Relaxed structures from a DFT study of an adlayer of OH on Si-terminated ZrSi2(021) (axes c < a < b)

They can include metastable forms and reference structures, such as a clean host or a free molecule. Learned potentials proposed many of the starting structures, and made any amorphous part.

A slab (H15O15Si36Zr18), relaxed in rev-vdW-DF2 with the first 30 atoms held:
84
Lattice="9.9472 0 0 -3.7619 9.2084 0 0 0 25" pbc="T T F"
Si 2.498 0.55 6
Si 4.559 3.619 6
Si 6.621 6.689 6
Si 7.399 1.712 6.352
Si -0.487 4.781 6.352
Si 1.575 7.851 6.352
Zr 9.669 0.187 7.045
Zr 1.783 3.256 7.045
Zr 3.845 6.326 7.045
Zr 4.782 1.242 7.301
Zr 6.844 4.311 7.301
Zr -1.041 7.381 7.301
Si -0.833 2.787 7.994
Si 1.229 5.856 7.994
Si 3.291 8.926 7.994
Si 2.007 0.879 8.345
Si 4.068 3.949 8.345
Si 6.13 7.018 8.345
Si 5.917 2.707 9.291
Si -1.969 5.777 9.291
Si 0.093 8.846 9.291
Si 8.756 0.8 9.642
Si 0.871 3.869 9.642
Si 2.932 6.939 9.642
Zr 3.141 2.345 10.335
Zr 5.202 5.414 10.335
Zr -2.683 8.484 10.335
Zr 6.14 0.33 10.591
Zr 8.202 3.4 10.591
Zr 0.316 6.469 10.591
Si 0.507 1.909 11.245
Si 4.608 8.022 11.238
Si 2.542 4.948 11.254
Si 5.407 2.997 11.634
Si -2.378 6.065 11.643
Si -0.393 9.096 11.638
Si 7.311 1.829 12.529
Si 1.388 7.942 12.681
Si -0.636 4.962 12.782
Si 2.269 3.058 12.922
Si 4.257 6.046 12.87
Si -3.56 9.178 12.918
Zr 4.433 1.38 13.545
Zr 6.574 4.4 13.587
Zr 3.74 8.685 13.826
Zr -0.353 2.577 13.906
Zr -1.186 7.472 13.881
Zr 1.736 5.606 13.968
Si 6.035 7.096 14.134
Si 1.849 0.872 14.486
Si 4.05 3.967 14.524
O 5.994 0.784 15.053
Si 6.891 2.25 15.257
O 8.405 1.275 15.421
O 1.141 2.047 15.613
O 3.832 2.553 15.624
O -0.597 3.982 15.695
O 3.215 4.997 15.655
H 3.496 5.976 15.742
O 3.493 7.57 15.707
O -2.094 8.811 15.679
H 5.683 0.336 15.949
H 1.895 2.626 15.878
O 6.846 4.873 15.895
O 5.891 7.206 15.897
H -2.988 8.412 15.906
Si -1.478 5.456 15.972
H 6.299 5.696 16.125
H 4.898 7.422 16.071
O 1.076 6.222 16.25
Si 0.208 7.709 16.246
H 8.784 1.199 16.32
H 4.526 2.54 16.325
H 2.943 7.957 16.422
H -0.167 3.691 16.524
O 6.492 2.434 16.899
H 1.729 5.957 16.929
O 1.517 8.69 16.975
H 6.622 3.376 17.143
H -1.497 8.312 17.52
O -1.343 5.354 17.651
O -0.64 7.895 17.732
H 1.194 9.109 17.793
H -1.095 6.209 18.063

A slab (H15O15Si36Zr18), relaxed in rev-vdW-DF2 with the first 30 atoms held:
84
Lattice="9.9472 0 0 -3.7619 9.2084 0 0 0 25" pbc="T T F"
Si 2.498 0.55 6
Si 4.559 3.619 6
Si 6.621 6.689 6
Si 7.399 1.712 6.352
Si -0.487 4.781 6.352
Si 1.575 7.851 6.352
Zr 9.669 0.187 7.045
Zr 1.783 3.256 7.045
Zr 3.845 6.326 7.045
Zr 4.782 1.242 7.301
Zr 6.844 4.311 7.301
Zr -1.041 7.381 7.301
Si -0.833 2.787 7.994
Si 1.229 5.856 7.994
Si 3.291 8.926 7.994
Si 2.007 0.879 8.345
Si 4.068 3.949 8.345
Si 6.13 7.018 8.345
Si 5.917 2.707 9.291
Si -1.969 5.777 9.291
Si 0.093 8.846 9.291
Si 8.756 0.8 9.642
Si 0.871 3.869 9.642
Si 2.932 6.939 9.642
Zr 3.141 2.345 10.335
Zr 5.202 5.414 10.335
Zr -2.683 8.484 10.335
Zr 6.14 0.33 10.591
Zr 8.202 3.4 10.591
Zr 0.316 6.469 10.591
Si 0.512 1.883 11.231
Si 2.547 4.935 11.285
Si 4.649 8.065 11.303
Si 5.414 3.034 11.626
Si -2.412 6.084 11.623
Si -0.364 9.132 11.663
Si 7.278 1.823 12.513
Si -0.683 4.919 12.684
Si 1.418 7.915 12.735
Si 2.226 2.964 12.838
Si -3.554 9.138 12.923
Si 4.272 6.09 13.02
Zr 4.53 1.418 13.557
Zr 6.613 4.419 13.594
Zr -0.367 2.515 13.81
Zr -1.203 7.543 13.768
Zr 3.771 8.74 13.918
Zr 1.592 5.47 13.957
Si 4.003 3.995 14.195
Si 6.108 7.138 14.31
O 6.051 0.867 15.047
Si 6.927 2.288 15.33
O 8.45 1.312 15.409
O -0.113 4.207 15.402
Si 1.93 0.426 15.455
O 1.039 1.945 15.489
H 1.675 2.694 15.493
O 2.902 4.197 15.614
O 3.422 1.283 15.792
O 7.108 4.842 15.826
Si -1.259 5.498 15.821
O 1.513 6.527 16.026
O 3.626 7.816 15.972
H 5.612 0.362 16.106
H 6.506 5.62 16.138
H 2.459 7.007 16.086
O 5.921 7.006 16.052
H 8.954 1.235 16.247
H 3.369 2.157 16.233
H 4.93 7.26 16.229
Si 0.286 7.716 16.165
H 0.234 3.918 16.277
H 3.161 4.799 16.34
H -3.084 8.285 16.727
H 3.411 8.444 16.686
O 1.492 8.904 16.937
O -2.555 9.111 16.912
O 6.642 2.448 16.976
H 6.823 3.357 17.278
O -0.974 5.207 17.459
H 4.769 0.211 17.606
O -0.417 7.694 17.725
H -1.294 8.157 17.685
H -0.736 6.029 17.948

A slab (H15O15Si36Zr18), relaxed in rev-vdW-DF2 with the first 30 atoms held:
84
Lattice="9.9472 0 0 -3.7619 9.2084 0 0 0 25" pbc="T T F"
Si 2.498 0.55 6
Si 4.559 3.619 6
Si 6.621 6.689 6
Si 7.399 1.712 6.352
Si -0.487 4.781 6.352
Si 1.575 7.851 6.352
Zr 9.669 0.187 7.045
Zr 1.783 3.256 7.045
Zr 3.845 6.326 7.045
Zr 4.782 1.242 7.301
Zr 6.844 4.311 7.301
Zr -1.041 7.381 7.301
Si -0.833 2.787 7.994
Si 1.229 5.856 7.994
Si 3.291 8.926 7.994
Si 2.007 0.879 8.345
Si 4.068 3.949 8.345
Si 6.13 7.018 8.345
Si 5.917 2.707 9.291
Si -1.969 5.777 9.291
Si 0.093 8.846 9.291
Si 8.756 0.8 9.642
Si 0.871 3.869 9.642
Si 2.932 6.939 9.642
Zr 3.141 2.345 10.335
Zr 5.202 5.414 10.335
Zr -2.683 8.484 10.335
Zr 6.14 0.33 10.591
Zr 8.202 3.4 10.591
Zr 0.316 6.469 10.591
Si 0.515 1.848 11.329
Si 2.585 4.955 11.323
Si 4.657 8.021 11.337
Si 5.466 3.026 11.665
Si 7.452 6.091 11.655
Si -0.437 9.193 11.694
Si 1.386 7.968 12.598
Si 7.281 1.849 12.654
Si -0.743 4.902 12.695
Si 2.293 2.991 12.86
Si 4.254 6.083 12.883
Si -3.622 9.108 12.915
Zr 4.647 1.354 13.641
Zr -1.299 7.453 13.665
Zr 6.437 4.594 13.767
Zr 1.636 5.604 13.826
Zr -0.368 2.575 13.898
Zr 3.66 8.638 13.861
H 1.788 1.881 14.587
Si 4.01 3.833 14.609
Si 0.635 8.258 15.169
O 6.403 1.014 15.333
O 0.25 4.378 15.343
O 2.224 7.4 15.309
O 1.296 1.566 15.44
Si -2.214 9.057 15.419
O 2.784 4.619 15.532
O 3.986 2.372 15.684
Si 6.961 2.739 15.741
O 5.047 8.137 15.668
Si -0.885 5.702 15.82
Si 5.543 6.44 15.95
O 8.579 2.089 15.962
H 3.068 2.181 15.977
H 0.929 4.198 16.034
H 5.999 0.661 16.165
H 2.592 7.171 16.199
H 3.225 5.208 16.257
H 4.752 8.574 16.494
H -0.901 2.655 16.606
O 8 4.553 16.562
O 4.043 6.178 16.938
O 0.792 8.676 16.857
O -2.211 8.951 17.139
H 5.346 2.616 17.227
H 7.393 5.029 17.183
H -0.018 9.096 17.207
O 6.317 2.688 17.3
O -0.083 6.079 17.255
O 6.428 6.558 17.406
H 0.252 6.995 17.355
H -2.911 7.33 17.487
H 1.189 0.519 17.603
H 4.31 6.058 17.867

A slab (H15O15Si36Zr18), relaxed in rev-vdW-DF2 with the first 30 atoms held:
84
Lattice="9.9472 0 0 -3.7619 9.2084 0 0 0 25" pbc="T T F"
Si 2.498 0.55 6
Si 4.559 3.619 6
Si 6.621 6.689 6
Si 7.399 1.712 6.352
Si -0.487 4.781 6.352
Si 1.575 7.851 6.352
Zr 9.669 0.187 7.045
Zr 1.783 3.256 7.045
Zr 3.845 6.326 7.045
Zr 4.782 1.242 7.301
Zr 6.844 4.311 7.301
Zr -1.041 7.381 7.301
Si -0.833 2.787 7.994
Si 1.229 5.856 7.994
Si 3.291 8.926 7.994
Si 2.007 0.879 8.345
Si 4.068 3.949 8.345
Si 6.13 7.018 8.345
Si 5.917 2.707 9.291
Si -1.969 5.777 9.291
Si 0.093 8.846 9.291
Si 8.756 0.8 9.642
Si 0.871 3.869 9.642
Si 2.932 6.939 9.642
Zr 3.141 2.345 10.335
Zr 5.202 5.414 10.335
Zr -2.683 8.484 10.335
Zr 6.14 0.33 10.591
Zr 8.202 3.4 10.591
Zr 0.316 6.469 10.591
Si 2.588 4.952 11.319
Si 4.66 8.03 11.345
Si 0.508 1.844 11.354
Si 5.468 3.01 11.641
Si -2.479 6.09 11.649
Si -0.448 9.182 11.696
Si 1.384 7.976 12.596
Si 7.29 1.848 12.68
Si -0.73 4.901 12.71
Si 2.278 3.009 12.85
Si 4.276 6.08 12.871
Si -3.614 9.122 12.96
Zr 4.638 1.369 13.608
Zr 6.46 4.535 13.667
Zr -1.326 7.452 13.695
Zr 1.647 5.622 13.827
Zr 3.661 8.602 13.88
Zr -0.315 2.589 13.951
Si 3.964 3.872 14.488
Si 0.624 8.294 15.129
Si 1.671 0.039 15.346
O 2.189 7.409 15.277
O 6.389 1.021 15.359
O 0.306 4.417 15.389
O 1.22 1.711 15.463
O 3.783 2.361 15.55
O 2.872 4.745 15.525
H 2.1 2.178 15.602
Si 6.905 2.719 15.636
O 4.821 7.789 15.728
O 8.521 2.167 16.019
Si -0.77 5.742 15.964
Si 5.817 6.31 15.955
H 1.005 4.242 16.063
H 5.953 0.663 16.181
H 2.487 7.199 16.186
H 4.428 2.396 16.31
H 3.442 5.136 16.276
H 4.957 8.418 16.464
H -1.057 2.824 16.65
O 0.839 8.796 16.789
O -1.723 4.661 16.899
O 6.03 2.753 17.11
O 4.723 5.43 17.063
O -1.879 9.141 17.086
H 0 9.171 17.144
O 0.261 6.174 17.241
H 5.763 3.668 17.34
H -2.688 7.608 17.305
O 6.649 6.837 17.36
H 0.463 7.126 17.356
H 7.708 5.196 17.54
H 1.485 0.685 17.564
H 4.714 5.877 17.931

A slab (H16O16Si36Zr18), relaxed in rev-vdW-DF2 with the first 30 atoms held:
86
Lattice="9.9472 0 0 -3.7619 9.2084 0 0 0 25" pbc="T T F"
Si 2.498 0.55 6
Si 4.559 3.619 6
Si 6.621 6.689 6
Si 7.399 1.712 6.352
Si -0.487 4.781 6.352
Si 1.575 7.851 6.352
Zr 9.669 0.187 7.045
Zr 1.783 3.256 7.045
Zr 3.845 6.326 7.045
Zr 4.782 1.242 7.301
Zr 6.844 4.311 7.301
Zr -1.041 7.381 7.301
Si -0.833 2.787 7.994
Si 1.229 5.856 7.994
Si 3.291 8.926 7.994
Si 2.007 0.879 8.345
Si 4.068 3.949 8.345
Si 6.13 7.018 8.345
Si 5.917 2.707 9.291
Si -1.969 5.777 9.291
Si 0.093 8.846 9.291
Si 8.756 0.8 9.642
Si 0.871 3.869 9.642
Si 2.932 6.939 9.642
Zr 3.141 2.345 10.335
Zr 5.202 5.414 10.335
Zr -2.683 8.484 10.335
Zr 6.14 0.33 10.591
Zr 8.202 3.4 10.591
Zr 0.316 6.469 10.591
Si 4.615 7.983 11.235
Si 0.533 1.919 11.276
Si 2.557 4.952 11.285
Si -0.379 9.125 11.618
Si 5.419 3.084 11.718
Si -2.464 6.083 11.667
Si 7.28 1.889 12.571
Si 1.478 7.899 12.603
Si -0.757 4.917 12.729
Si 2.223 2.987 12.876
Si -3.576 9.128 12.89
Si 4.222 5.965 12.98
Zr 4.439 1.371 13.548
Zr -1.175 7.548 13.639
Zr 3.758 8.687 13.723
Zr -0.404 2.523 13.859
Zr 1.603 5.463 13.89
Zr 6.57 4.47 13.98
Si 1.909 0.869 14.323
Si 6.009 7.16 14.296
O 6.063 0.752 14.964
O 0.484 6.93 15.343
Si 1.275 8.497 15.378
Si 6.751 2.212 15.54
O 0.096 4.281 15.481
O -1.673 8.766 15.542
O 1.164 1.919 15.594
O 2.871 7.812 15.622
O 8.394 1.483 15.655
O 3.853 2.011 15.732
O 2.937 4.985 15.812
H 3.065 2.558 15.916
H 2.955 6.872 15.901
O 5.877 7.991 15.929
H -2.567 8.487 15.905
H 5.336 8.815 15.946
H 0.608 3.711 16.099
Si -1.56 4.605 16.113
Si 4.729 4.836 16.235
H -0.078 6.656 16.154
H 3.884 1.255 16.394
H 0.919 1.379 16.371
H 8.76 1.938 16.466
H 2.456 4.943 16.666
H 5.208 6.943 16.95
O 0.826 9.003 16.932
O -1.206 6.032 17.001
H -1.941 6.667 17.063
O 6.408 2.041 17.198
H 5.334 0.286 17.347
O 4.803 6.118 17.315
O -1.26 3.474 17.382
H 5.64 2.635 17.466
O 4.466 3.73 17.565
H 7.862 3.101 17.771
H 4.537 4.276 18.371

A slab (H16O16Si36Zr18), relaxed in rev-vdW-DF2 with the first 30 atoms held:
86
Lattice="9.9472 0 0 -3.7619 9.2084 0 0 0 25" pbc="T T F"
Si 2.498 0.55 6
Si 4.559 3.619 6
Si 6.621 6.689 6
Si 7.399 1.712 6.352
Si -0.487 4.781 6.352
Si 1.575 7.851 6.352
Zr 9.669 0.187 7.045
Zr 1.783 3.256 7.045
Zr 3.845 6.326 7.045
Zr 4.782 1.242 7.301
Zr 6.844 4.311 7.301
Zr -1.041 7.381 7.301
Si -0.833 2.787 7.994
Si 1.229 5.856 7.994
Si 3.291 8.926 7.994
Si 2.007 0.879 8.345
Si 4.068 3.949 8.345
Si 6.13 7.018 8.345
Si 5.917 2.707 9.291
Si -1.969 5.777 9.291
Si 0.093 8.846 9.291
Si 8.756 0.8 9.642
Si 0.871 3.869 9.642
Si 2.932 6.939 9.642
Zr 3.141 2.345 10.335
Zr 5.202 5.414 10.335
Zr -2.683 8.484 10.335
Zr 6.14 0.33 10.591
Zr 8.202 3.4 10.591
Zr 0.316 6.469 10.591
Si 0.532 1.895 11.339
Si 2.591 4.952 11.325
Si 4.663 8.011 11.312
Si 5.371 3.057 11.648
Si -2.464 6.096 11.636
Si -0.37 9.136 11.649
Si 1.499 7.955 12.601
Si 7.123 1.885 12.657
Si -0.731 4.91 12.774
Si 2.198 2.972 12.913
Si 4.262 6.091 12.871
Si -3.503 9.141 12.882
Zr 4.482 1.393 13.65
Zr 6.425 4.537 13.64
Zr -1.277 7.512 13.599
Zr 3.767 8.78 13.83
Zr -0.533 2.496 13.897
Zr 1.729 5.548 13.893
Si 2.033 0.832 14.622
Si 6.399 6.731 15.076
O 0.44 6.917 15.258
O 7.965 1.352 15.403
O 5.254 8.027 15.42
Si 0.981 8.546 15.463
O 0.704 1.437 15.559
Si 6.903 2.777 15.621
O 2.661 8.315 15.697
O -1.536 8.625 15.694
H 5.784 8.814 15.674
O 5.447 1.839 15.802
O 1.269 4.435 15.85
Si 4.615 4.652 15.752
O 3.308 5.85 15.792
H 3.019 7.433 15.999
H 2.061 3.814 16.068
H -0.013 6.411 16.064
H 3.803 2.556 16.183
H 8.298 1.045 16.271
Si -0.329 3.982 16.265
H -2.171 8.224 16.347
O 3.48 3.458 16.376
H 2.634 5.552 16.448
H 0.754 1.845 16.473
H 5.363 1.252 16.6
O 6.982 6.775 16.749
O -0.734 5.476 16.937
H -1.674 5.839 16.904
O 0.747 8.917 17.117
O 7.272 2.971 17.283
H 6.298 6.351 17.329
H -0.193 9.053 17.321
O 5.261 4.939 17.374
O 0.123 2.977 17.59
H 6.689 3.683 17.636
H 4.598 4.681 18.041
H -0.679 2.712 18.078

A slab (H16O16Si36Zr18), relaxed in rev-vdW-DF2 with the first 30 atoms held:
86
Lattice="9.9472 0 0 -3.7619 9.2084 0 0 0 25" pbc="T T F"
Si 2.498 0.55 6
Si 4.559 3.619 6
Si 6.621 6.689 6
Si 7.399 1.712 6.352
Si -0.487 4.781 6.352
Si 1.575 7.851 6.352
Zr 9.669 0.187 7.045
Zr 1.783 3.256 7.045
Zr 3.845 6.326 7.045
Zr 4.782 1.242 7.301
Zr 6.844 4.311 7.301
Zr -1.041 7.381 7.301
Si -0.833 2.787 7.994
Si 1.229 5.856 7.994
Si 3.291 8.926 7.994
Si 2.007 0.879 8.345
Si 4.068 3.949 8.345
Si 6.13 7.018 8.345
Si 5.917 2.707 9.291
Si -1.969 5.777 9.291
Si 0.093 8.846 9.291
Si 8.756 0.8 9.642
Si 0.871 3.869 9.642
Si 2.932 6.939 9.642
Zr 3.141 2.345 10.335
Zr 5.202 5.414 10.335
Zr -2.683 8.484 10.335
Zr 6.14 0.33 10.591
Zr 8.202 3.4 10.591
Zr 0.316 6.469 10.591
Si 0.468 1.885 11.221
Si 4.609 8.012 11.23
Si 2.538 4.912 11.303
Si 5.415 3.046 11.634
Si -2.399 6.064 11.611
Si -0.341 9.11 11.638
Si 1.554 7.911 12.603
Si 7.167 1.881 12.679
Si 2.115 2.887 12.834
Si -0.695 4.911 12.826
Si 4.261 6.123 12.842
Si -3.497 9.135 12.898
Zr 4.478 1.419 13.586
Zr 6.533 4.513 13.602
Zr -1.242 7.492 13.555
Zr -0.417 2.501 13.919
Zr 3.82 8.788 13.885
Zr 1.833 5.479 13.987
Si 6.079 7.054 14.164
O 3.237 3.57 14.292
Si 1.954 0.8 14.473
H 2.805 3.138 15.063
O 0.452 7 15.19
Si 1.026 8.658 15.411
O 8.02 1.345 15.465
O 1.191 1.927 15.594
Si 6.881 2.72 15.591
O 5.368 7.906 15.559
O -2.012 8.622 15.64
O 5.407 1.772 15.739
O 3.407 5.934 15.806
O 2.671 8.407 15.813
Si 4.875 4.932 15.873
H 6.166 8.418 15.863
H -0.054 6.55 15.957
H 3.001 7.494 16.047
H -1.883 5.659 16.071
Si -0.338 4.043 16.206
O 1.297 4.657 16.208
H 8.217 0.925 16.328
H 4.767 2.347 16.27
H -1.33 8.673 16.366
H 0.884 1.685 16.495
H 2.81 5.645 16.534
H 1.906 3.974 16.565
O -1.083 5.522 16.637
O 4.024 3.656 16.811
O 0.305 8.772 16.965
H 5.945 6.411 17.238
O 7.094 2.986 17.274
O 5.616 5.498 17.309
H 4.419 0.29 17.505
H 6.841 3.901 17.529
O -0.158 3.13 17.627
H 4.234 3.788 17.755
H -1.052 2.893 17.95

A slab (H18O18Si36Zr18), relaxed in rev-vdW-DF2 with the first 30 atoms held:
90
Lattice="9.9472 0 0 -3.7619 9.2084 0 0 0 25" pbc="T T F"
Si 2.498 0.55 6
Si 4.559 3.619 6
Si 6.621 6.689 6
Si 7.399 1.712 6.352
Si -0.487 4.781 6.352
Si 1.575 7.851 6.352
Zr 9.669 0.187 7.045
Zr 1.783 3.256 7.045
Zr 3.845 6.326 7.045
Zr 4.782 1.242 7.301
Zr 6.844 4.311 7.301
Zr -1.041 7.381 7.301
Si -0.833 2.787 7.994
Si 1.229 5.856 7.994
Si 3.291 8.926 7.994
Si 2.007 0.879 8.345
Si 4.068 3.949 8.345
Si 6.13 7.018 8.345
Si 5.917 2.707 9.291
Si -1.969 5.777 9.291
Si 0.093 8.846 9.291
Si 8.756 0.8 9.642
Si 0.871 3.869 9.642
Si 2.932 6.939 9.642
Zr 3.141 2.345 10.335
Zr 5.202 5.414 10.335
Zr -2.683 8.484 10.335
Zr 6.14 0.33 10.591
Zr 8.202 3.4 10.591
Zr 0.316 6.469 10.591
Si 0.508 1.835 11.308
Si 2.626 4.967 11.308
Si 4.65 8.009 11.382
Si -0.375 9.195 11.634
Si 5.396 3.073 11.738
Si 7.427 6.12 11.746
Si -0.697 4.847 12.609
Si 2.175 2.983 12.717
Si 1.415 8.012 12.734
Si 7.115 1.912 12.791
Si -3.586 9.073 12.848
Si 4.315 6.054 12.965
Zr -1.255 7.655 13.619
Zr 4.451 1.295 13.723
Zr -0.407 2.436 13.796
Zr 1.623 5.509 13.754
Zr 3.759 8.739 13.911
Zr 6.635 4.55 14.035
H 2.611 2.887 14.761
O 0.061 6.432 15.098
O 3.161 2.313 15.37
O 0.226 3.962 15.421
Si 2.395 0.742 15.527
O 0.732 1.276 15.513
Si -1.094 5.137 15.465
H 6.022 8.924 15.497
O 7.885 1.296 15.572
O 2.72 4.899 15.565
O -2.167 7.785 15.739
O 5.351 8.211 15.657
Si 4.424 4.501 15.831
O 2.783 8.04 15.885
Si 6.245 6.739 15.956
H 0.303 6.959 15.966
Si 7.478 2.896 16.239
H 2.124 4.505 16.233
H 8.39 0.83 16.275
H 0.058 3.44 16.282
Si 1.47 9.178 16.292
H 0.482 1.578 16.422
H 3.747 6.581 16.437
H -1.554 7.596 16.481
H 3.482 8.293 16.529
O 4.574 6.074 16.62
O 0.442 7.92 17.011
O -1.027 5.377 17.142
O 2.509 0.8 17.219
O -0.945 2.66 17.191
H 3.76 2.832 17.244
O 4.199 3.703 17.344
H -1.857 5.756 17.54
H 5.674 3.244 17.629
O 6.719 6.713 17.628
H 2.877 0.018 17.664
O 6.61 2.868 17.666
O 5.858 0.383 17.786
H 0.849 7.54 17.814
H 6.173 1.314 17.919
H -0.986 3.218 17.989
H 6.015 6.356 18.194

A slab (H18O18Si36Zr18), relaxed in rev-vdW-DF2 with the first 30 atoms held:
90
Lattice="9.9472 0 0 -3.7619 9.2084 0 0 0 25" pbc="T T F"
Si 2.498 0.55 6
Si 4.559 3.619 6
Si 6.621 6.689 6
Si 7.399 1.712 6.352
Si -0.487 4.781 6.352
Si 1.575 7.851 6.352
Zr 9.669 0.187 7.045
Zr 1.783 3.256 7.045
Zr 3.845 6.326 7.045
Zr 4.782 1.242 7.301
Zr 6.844 4.311 7.301
Zr -1.041 7.381 7.301
Si -0.833 2.787 7.994
Si 1.229 5.856 7.994
Si 3.291 8.926 7.994
Si 2.007 0.879 8.345
Si 4.068 3.949 8.345
Si 6.13 7.018 8.345
Si 5.917 2.707 9.291
Si -1.969 5.777 9.291
Si 0.093 8.846 9.291
Si 8.756 0.8 9.642
Si 0.871 3.869 9.642
Si 2.932 6.939 9.642
Zr 3.141 2.345 10.335
Zr 5.202 5.414 10.335
Zr -2.683 8.484 10.335
Zr 6.14 0.33 10.591
Zr 8.202 3.4 10.591
Zr 0.316 6.469 10.591
Si 2.599 4.953 11.322
Si 0.493 1.828 11.361
Si 4.66 8.007 11.351
Si 3.345 0.008 11.681
Si 5.391 3.03 11.719
Si -2.429 6.132 11.657
Si -0.612 4.8 12.617
Si 1.353 8.068 12.682
Si 7.09 1.863 12.798
Si 2.151 2.984 12.796
Si 4.306 6.014 12.848
Si -3.57 9.041 12.865
Zr -1.259 7.523 13.631
Zr 6.734 4.583 13.671
Zr 1.662 5.684 13.78
Zr 3.72 8.628 13.836
Zr -0.499 2.295 13.937
Zr 4.404 1.311 14.01
H 2.11 2.387 14.741
H 4.074 5.634 14.924
O -0.032 6.092 15.21
Si -1.234 4.874 15.41
O 2.401 7.337 15.372
O 5.103 7.913 15.529
O 7.802 1.268 15.602
O 2.582 2.112 15.616
Si 5.929 6.403 15.646
H 5.76 8.664 15.638
Si 2.191 0.326 15.73
O 0.481 0.843 15.714
O 2.251 4.561 15.668
Si 6.19 2.013 15.818
O -0.133 3.508 15.834
Si 3.728 3.622 15.8
O 6.511 3.681 15.836
O -2.116 7.797 15.835
H 1.431 4.048 15.899
O 4.394 5.481 15.89
H 2.996 6.887 16.026
H 0.201 6.541 16.111
Si 1.464 8.614 16.164
H 8.044 0.752 16.403
H -1.618 7.339 16.542
H 0.365 1.252 16.597
H 7.012 3.955 16.643
H -0.397 3.26 16.742
O -1.478 5.036 17.107
O 0.397 7.567 17.137
O 6.268 6.348 17.341
O 2.487 0.53 17.405
H 7.673 5.559 17.413
O 2.596 8.703 17.423
O 3.882 3.393 17.486
O 6.232 1.981 17.556
H 3.35 2.613 17.751
H -0.955 8.935 17.85
H 6.327 0.391 17.854
H 5.47 2.531 17.861
H 5.502 6.034 17.855
H 0.923 7.25 17.898
